Relaxed structures from a DFT study of these cases, among others:
- the reaction LaBr* + F* + HBr(g) → LaBr2* + HF(g) at a top La atom (originally bonded to 9 F) on LaF3(0001)
- the reaction LaBr2* + F* → La vacancy + LaFBr2(g) at a top La atom (originally bonded to 9 F) on LaF3(0001)
- the reaction La* + 3 F* → La vacancy + LaF3(g) at a top La atom (originally bonded to 9 F) on LaF3(0001)
- the reaction La* + 3 F* + 2 HBr(g) → La vacancy + LaFBr2(g) + 2 HF(g) at a top La atom (originally bonded to 9 F) on LaF3(0001)
- the etch reaction LaF3(s) + 2 HBr(g) → LaFBr2(g) + 2 HF(g) of bulk LaF3 (P-3c1)
- the reaction LaBr* + F* + SiBr4(g) → LaBr2* + SiFBr3(g) at a top La atom (originally bonded to 9 F) on LaF3(0001)
- the reaction La* + 3 F* + 2 SiBr4(g) → La vacancy + LaFBr2(g) + 2 SiFBr3(g) at a top La atom (originally bonded to 9 F) on LaF3(0001)
- a top La atom (originally bonded to 9 F) carrying 1 Br (the surface has 1 F fewer) on LaF3(0001)

They can include metastable forms and reference structures, such as a clean host or a free molecule. Learned potentials proposed many of the starting structures, and made any amorphous part.

A molecule (2 Br, 1 F and 1 La atoms), relaxed in r2SCAN+rVV10:
4
pbc="F F F"
La -0.086 0.117 0.409
F 1.843 0.033 1.13
Br -1.192 -2.331 -0.191
Br -0.564 2.181 -1.348
